Relaxed structures: amorphous Al54Ta37Si9 oxide

A learned potential made each cell by melting and quenching, and set its density. DFT then relaxed only the atoms.

A cell of the glass (Al14O52Si3Ta10), relaxed in r2SCAN:
79
Lattice="10.2377 0 0 0 10.2377 0 0 0 10.2377" pbc="T T T"
O 4.839 9.04 0.044
O 7.712 7.659 0.197
Al 5.828 2.265 0.321
O 4.251 1.535 0.471
O 3.24 5.474 0.456
Ta 5.891 7.453 0.461
O 9.255 3.078 0.817
O 9.612 5.733 0.955
Ta 8.496 1.433 1.109
O 1.911 2.589 1.214
O 5.426 6.17 1.686
Ta 4.17 9.652 1.731
O 6.755 2.416 1.827
Al 3.619 6.246 1.917
O 0.02 0.902 2.128
O 3.407 7.998 2.091
O 2.507 0.247 2.159
O 5.952 8.647 2.312
Si 1.534 1.515 2.375
O 9.73 8.228 2.547
O 8.005 0.176 2.623
Ta 9.366 6.452 2.637
O 5.154 0.658 2.887
Al 9.571 9.811 3.225
O 2.965 5.454 3.337
Al 5.914 2.279 3.468
O 4.432 3.179 3.625
O 7.765 6.177 3.619
O 0.345 5.725 3.759
O 1.572 2.11 3.868
Ta 6.372 9.596 3.962
Si 3.917 4.517 4.292
O 6.979 3.49 4.499
O 0.286 9.939 4.642
O 6.637 1.15 4.775
O 5.105 5.499 4.77
Al 1.703 5.835 4.851
O 4.865 9.08 4.895
O 7.849 8.929 5.004
O 2.304 7.472 5.085
Ta 7.01 5.315 5.188
O 9.432 2.083 5.25
Ta 0.9 1.271 5.472
O 2.784 4.449 5.487
Al 7.776 2.287 5.585
O 2.601 0.319 5.84
Ta 3.212 8.731 6.043
O 8.581 4.827 6.093
O 6.652 6.956 6.342
O 0.879 5.531 6.491
Al 7.857 8.189 6.607
O 1.526 2.592 6.898
O 6.082 4.665 6.99
O 4.353 7.831 7.17
Al 5.207 6.293 7.341
O 10.014 0.49 7.376
O 7.559 2.209 7.394
Al 9.541 5.432 7.444
Ta 2.052 4.26 7.45
O 8.992 7.143 7.613
O 1.947 8.842 7.609
O 3.683 5.278 7.801
O 7.81 9.305 8.031
Al 6.949 3.775 8.192
Al 8.245 0.8 8.37
O 0.567 4.671 8.714
Ta 0.885 9.889 8.659
O 8.372 4.629 8.773
O 3.013 3.32 9.127
Al 8.732 8.09 9.102
O 5.499 6.348 9.172
O 2.087 0.83 9.506
O 5.695 3.662 9.506
Al 4.238 4.835 9.467
O 0.086 8.516 9.608
O 9.37 0.657 9.797
O 7.111 1.288 9.847
Al 9.609 4.45 10.036
Si 2.806 2.107 10.177

A cell of the glass (Al16O53Si2Ta10), relaxed in r2SCAN:
81
Lattice="10.2779 0 0 0 10.2779 0 0 0 10.2779" pbc="T T T"
Al 4.564 1.723 0.341
O 5.719 5.315 0.252
O 8.038 6.353 0.251
O 5.344 8.255 0.362
O 0.448 4.055 0.456
Ta 2.513 3.998 0.895
Ta 0.646 9.917 0.868
O 8.271 3.806 1.014
O 1.584 7.962 1.094
O 9.939 1.167 1.299
Ta 6.277 4.002 1.413
O 9.254 8.541 1.391
O 4.337 3.28 1.481
O 4.871 0.563 1.705
Al 9.953 2.921 1.67
Al 5.197 9.087 1.947
O 2.082 0.091 1.953
O 2.631 5.574 2.076
O 1.607 2.983 2.301
Si 9.091 7.729 2.833
O 3.703 8.404 2.821
O 6.719 2.475 2.906
O 5.996 4.997 2.955
O 0.131 6.778 2.963
Ta 2.015 7.108 2.993
O 7.738 6.953 3.12
O 6.361 9.664 3.178
Al 5.502 1.217 3.301
O 9.407 3.161 3.349
O 3.73 1.635 3.722
Ta 2.919 10.051 3.787
Al 2.177 2.502 3.934
O 9.099 8.856 4.033
O 1.442 8.84 4.138
Al 6.818 5.916 4.169
O 1.385 0.975 4.444
Ta 8.052 2.608 4.425
O 8.803 0.839 4.484
Al 7.552 9.798 4.469
O 2.178 6.311 4.691
Al 0.07 10.031 4.782
O 6.284 1.251 4.973
O 7.748 4.63 5.031
O 2.231 3.741 5.077
O 4.2 9.822 5.125
O 6.011 6.783 5.477
Si 1.974 5.122 5.805
O 7.055 9.262 6.079
O 8.715 2.82 6.26
O 0.38 5.11 6.347
O 10.136 9.855 6.518
Ta 5.325 0.512 6.622
Ta 8.881 4.681 6.717
O 8.127 6.406 6.948
O 2.954 5.442 7.021
Ta 6.6 7.649 7.033
O 3.755 1.298 7.133
O 6.403 1.657 7.616
O 1.181 1.779 7.728
O 5.186 9.1 7.69
Ta 10.228 0.455 8.154
O 5.376 6.587 8.324
Al 3.648 6.154 8.396
Al 2.707 1.393 8.596
O 8.397 4.114 8.576
O 8.778 1.363 8.834
Al 7.405 2.424 8.85
O 2.98 7.774 8.937
O 7.455 8.014 8.857
Al 4.324 8.95 9.255
O 9.992 9.132 9.381
O 4.034 0.371 9.532
O 10.271 6.455 9.547
O 1.502 0.312 9.564
O 3.063 2.652 9.826
O 2.669 5.454 9.784
Al 6.398 6.84 9.912
Al 1.648 6.973 9.921
Al 8.976 7.755 9.872
Al 9.178 4.978 10.13
O 6.186 2.461 10.181

A cell of the glass (Al14O52Si3Ta10), relaxed in r2SCAN:
79
Lattice="10.2377 0 0 0 10.2377 0 0 0 10.2377" pbc="T T T"
O 9.136 1.005 0.003
Ta 8.547 2.816 0.096
Al 9.659 7.111 0.183
Al 4.982 2.631 0.274
Si 3.408 5.401 0.27
Ta 0.314 9.898 0.302
O 3.886 1.244 0.591
O 4.451 4.239 0.627
O 6.716 2.155 0.758
O 0.849 7.921 0.835
O 5.901 9.649 0.888
O 3.566 8.673 1.344
O 9.336 3.891 1.434
O 5.846 6.946 1.361
O 8.649 6.7 1.537
Al 4.183 0.006 1.836
Al 6.807 0.647 1.771
O 2.953 6.006 1.809
O 0.921 0.06 1.944
Al 2.201 7.762 2.006
Ta 7.104 6.24 2.483
O 8.325 0.474 2.576
O 5.437 0.868 2.846
O 6.794 4.423 2.761
O 0.909 2.367 2.916
Ta 10.229 3.921 3.142
O 3.193 0.412 3.274
O 3.86 3.295 3.33
Al 3.26 4.958 3.378
Al 1.499 0.839 3.484
O 1.514 4.877 3.589
O 1.602 8.127 3.641
O 9.068 5.177 4.049
Si 8.846 0.841 4.064
O 8.865 2.57 4.109
Al 7.323 3.59 4.241
O 6.737 6.974 4.181
Ta 4.332 1.779 4.286
O 0.089 0.127 4.424
O 4.364 5.674 4.623
O 6.149 2.367 4.702
O 2.276 1.69 5.033
O 7.849 0.361 5.171
Ta 0.859 8.52 5.38
O 7.292 4.744 5.6
Al 8.967 5.831 5.739
O 0.237 6.811 5.697
Ta 5.733 6.259 5.762
O 4.894 0.388 5.899
O 3.998 2.978 6.121
Al 6.612 0.963 6.208
O 2.425 8.858 6.281
Si 2.491 2.384 6.487
O 4.997 7.78 6.462
O 7.798 7.005 6.635
O 9.7 9.023 6.776
Al 4.094 9.284 6.832
O 1.6 3.665 6.924
O 6.764 2.511 7.141
O 9.278 4.614 7.066
Al 5.143 3.237 7.416
Al 7.528 4.144 7.365
O 5.694 4.942 7.353
O 7.101 9.988 7.505
O 2.609 1.245 7.576
Ta 8.171 8.554 7.774
Ta 0.634 4.513 8.4
O 4.261 9.481 8.664
O 4.6 2.378 8.813
O 6.645 7.809 9.038
Al 3.375 0.832 9.107
O 10.202 3.07 9.248
O 7.679 3.918 9.152
O 9.997 5.99 9.171
O 9.184 8.604 9.527
O 1.732 0.124 9.579
O 2.168 4.839 9.588
O 4.011 6.673 9.699
Ta 5.177 8.163 10.057

A cell of the glass (Al15O54Si2Ta11), relaxed in r2SCAN:
82
Lattice="10.3476 0 0 0 10.3476 0 0 0 10.3476" pbc="T T T"
O 5.975 1.093 0.014
O 1.829 7.386 0.14
O 8.534 0.044 0.232
Al 2.369 0.821 0.496
Al 8.397 4.073 0.456
Ta 1.033 5.628 0.527
O 8.773 2.363 0.662
Ta 3.704 7.911 0.797
O 9.171 7.856 0.956
O 0.814 0.748 1.116
O 5.011 9.218 1.124
O 4.51 3.605 1.216
Si 5.264 0.488 1.344
O 1.938 4.042 1.27
O 4.809 6.406 1.474
Al 9.553 1.034 1.646
O 3.707 1.075 1.744
O 7.287 4.634 1.669
Ta 5.487 4.801 2.157
O 0.77 5.88 2.321
O 2.958 7.79 2.572
O 6.075 0.73 2.675
O 8.69 10.184 2.738
Ta 9.03 8.213 2.755
O 9.763 2.073 3.146
Al 1.468 4.458 3.193
O 0.338 8.614 3.363
Al 3.243 1.553 3.52
O 8.832 6.448 3.533
Al 7.231 0.091 3.785
O 2.519 3.149 3.841
O 7.319 8.575 3.817
O 5.094 4.53 3.936
Si 3.091 7.094 4.033
O 2.333 0.282 4.129
O 2.66 5.53 4.159
O 0.006 4.286 4.374
O 4.664 7.276 4.423
Al 1.262 9.447 4.566
O 4.519 1.978 4.7
O 7.644 1.503 4.88
Ta 9.331 2.488 4.878
O 2.175 7.922 5.099
Ta 9.036 5.609 5.201
Ta 6.126 7.959 5.347
O 6.093 9.993 5.331
Ta 3.667 3.969 5.422
O 7.414 6.646 5.695
O 8.306 3.966 5.805
O 10.324 1.479 6.032
Ta 5.646 1.364 6.142
O 0.297 9.235 6.083
O 5.433 3.475 6.308
O 10.281 6.377 6.321
Al 1.046 7.677 6.492
O 2.731 2.882 6.65
O 3.597 5.434 6.701
O 5.477 8.094 7.051
O 4.292 0.807 7.228
Al 10.32 0.152 7.358
Al 2.8 1.547 7.848
O 6.642 1.907 7.752
O 2.089 7.597 7.883
O 1.629 0.224 8.038
Ta 6.137 3.962 8.062
O 8.946 0.905 8.188
O 6.482 5.757 8.171
Al 3.193 6.211 8.252
Al 6.02 7.413 8.57
O 10.2 8.931 8.772
O 4.642 3.842 9.025
Al 1.597 8.909 9.063
O 7.287 8.323 9.2
O 7.549 3.506 9.346
O 4.364 7.157 9.334
O 2.426 5.081 9.428
Ta 7.752 1.442 9.511
O 2.769 2.063 9.603
Al 8.79 8.793 9.841
O 2.817 9.559 10.205
Al 3.261 3.669 10.252
O 9.715 5.079 10.283

A cell of the glass (Al16O53Si2Ta10), relaxed in r2SCAN:
81
Lattice="10.2779 0 0 0 10.2779 0 0 0 10.2779" pbc="T T T"
O 9.968 4.545 0.112
O 8.017 7.512 0.096
O 5.315 7.902 0.105
O 8.127 0.277 0.437
O 4.789 2.615 0.422
O 0.438 0.002 0.504
O 6.258 5.238 0.58
O 3.465 6.098 0.664
Ta 8.42 5.397 0.752
O 0.98 6.99 0.896
Ta 6.803 8.866 1.007
Si 9.448 0.278 1.45
Ta 5.809 3.566 1.612
O 7.895 3.787 1.693
O 9.18 6.109 2.263
O 6.179 10.159 2.298
O 9.446 1.654 2.355
Al 3.339 5.613 2.43
O 6.44 7.596 2.373
Al 0.614 6.332 2.464
O 9.064 9.331 2.488
O 4.632 4.479 2.678
O 1.773 5.143 2.834
O 6.484 2.336 2.946
O 3.67 7.123 3.363
Ta 8.581 2.957 3.529
O 0.814 7.576 3.74
Al 5.322 7.657 3.691
Al 9.581 8.506 3.986
Ta 6.165 0.632 4.103
O 7.65 4.618 4.216
O 8.43 7.316 4.533
Al 2.413 7.705 4.545
O 5.129 9.207 4.484
O 9.994 3.47 4.613
O 7.907 1.635 4.758
O 4.877 1.596 5.001
O 2.309 9.386 5.022
O 5.91 6.949 5.273
O 9.879 9.61 5.359
Ta 7.606 5.972 5.479
O 7.169 9.841 5.463
O 2.188 1.984 5.909
O 2.885 6.777 5.969
Ta 1.281 0.238 6.081
Al 8.609 0.501 6.105
Al 5.969 8.677 6.131
Al 3.874 2.45 6.155
Al 0.579 3.174 6.223
O 10.092 1.542 6.271
O 4.366 4.179 6.302
O 1.787 4.405 6.762
O 9.018 6.207 6.816
O 7.044 4.398 6.869
O 4.768 9.372 7.228
Ta 3.227 5.493 7.252
O 7.059 7.91 7.413
O 8.187 0.412 7.771
O 4.532 2.195 7.814
Al 5.651 3.63 7.764
O 9.949 3.624 7.825
O 1.482 10.067 7.818
Al 8.259 3.949 8.093
Ta 8.53 7.295 8.339
O 4.141 7.043 8.431
O 4.705 4.768 8.709
O 10.031 8.295 8.686
O 7.111 2.745 8.827
O 1.82 5.724 8.919
O 8.107 5.483 9.02
Ta 4.37 9.073 8.993
Al 7.358 0.929 9.146
Al 0.889 4.1 9.106
Al 3.611 2.083 9.404
O 2.136 2.957 9.358
Al 0.985 9.391 9.386
O 3.468 0.331 9.558
O 6.075 9.998 9.628
O 2.431 8.327 9.651
Al 4.963 6.131 9.851
Si 2.16 6.781 10.146

A cell of the glass (Al14O52Si3Ta10), relaxed in r2SCAN:
79
Lattice="10.2377 0 0 0 10.2377 0 0 0 10.2377" pbc="T T T"
O 0.485 7.899 0.151
O 0.443 0.694 0.263
O 3.431 5.258 0.356
Ta 1.958 6.579 0.509
O 7.594 1.624 0.579
O 5.963 6.686 0.606
O 5.79 9.718 0.823
O 3.279 0.763 1.141
O 0.516 5.36 1.131
O 8.75 9.639 1.571
Ta 6.153 5.132 1.815
Ta 7.212 0.294 1.884
O 4.823 3.604 1.887
O 7.965 5.22 1.931
O 2.404 6.911 2.366
Si 3.434 0.47 2.771
Ta 9.911 5.053 2.791
O 5.047 6.364 3.001
O 3.753 9.14 3.09
O 4.665 1.313 3.312
O 7.294 1.61 3.329
O 2.004 0.808 3.398
O 9.119 3.449 3.447
O 6.842 9.277 3.452
Al 4.996 2.983 3.709
O 6.311 4.236 3.731
O 1.203 4.528 3.739
Ta 3.672 7.365 3.676
O 9.709 0.891 3.912
O 9.599 6.494 3.864
Si 8.647 2.074 4.07
Si 0.937 0.801 4.628
O 3.633 3.607 4.737
Al 1.919 3.657 5.021
O 7.202 6.775 4.964
Al 6.773 5.089 5.178
O 2.731 6.676 5.205
Ta 6.883 8.762 5.176
O 5.045 8.047 5.387
O 1.169 2.17 5.451
Al 8.941 6.656 5.494
O 0.981 9.721 5.506
O 8.342 2.256 5.692
O 5.59 2.667 5.793
O 8.722 8.481 5.823
O 8.317 4.909 6.104
O 5.31 5.308 6.134
O 6.643 0.007 6.295
Al 4.392 3.827 6.377
Al 6.812 1.694 6.488
O 0.15 6.861 6.529
O 2.142 4.425 6.696
Al 0.091 8.852 6.729
Al 5.144 6.914 6.761
Al 8.747 3.449 7.035
Ta 1.967 6.508 6.981
O 1.699 8.36 7.58
O 3.705 7.109 7.693
O 6.425 7.187 7.9
O 7.389 2.59 7.957
O 10.093 3.467 8.036
O 4.266 3.922 8.157
O 9.756 9.652 8.192
Al 1.427 3.958 8.389
Al 3.16 8.743 8.534
O 1.603 5.699 8.804
O 4.939 9.23 8.77
O 2.914 0.231 8.996
Al 6.805 2.565 9.624
O 2.296 2.908 9.636
Ta 6.233 8.013 9.573
O 5.141 1.866 9.67
O 7.92 8.612 9.679
Al 4.499 0.258 10.015
Ta 4.213 3.69 9.996
Ta 9.719 9.386 10.032
Al 2.008 1.2 10.114
O 3.059 7.944 10.118
O 6.19 4.166 10.16
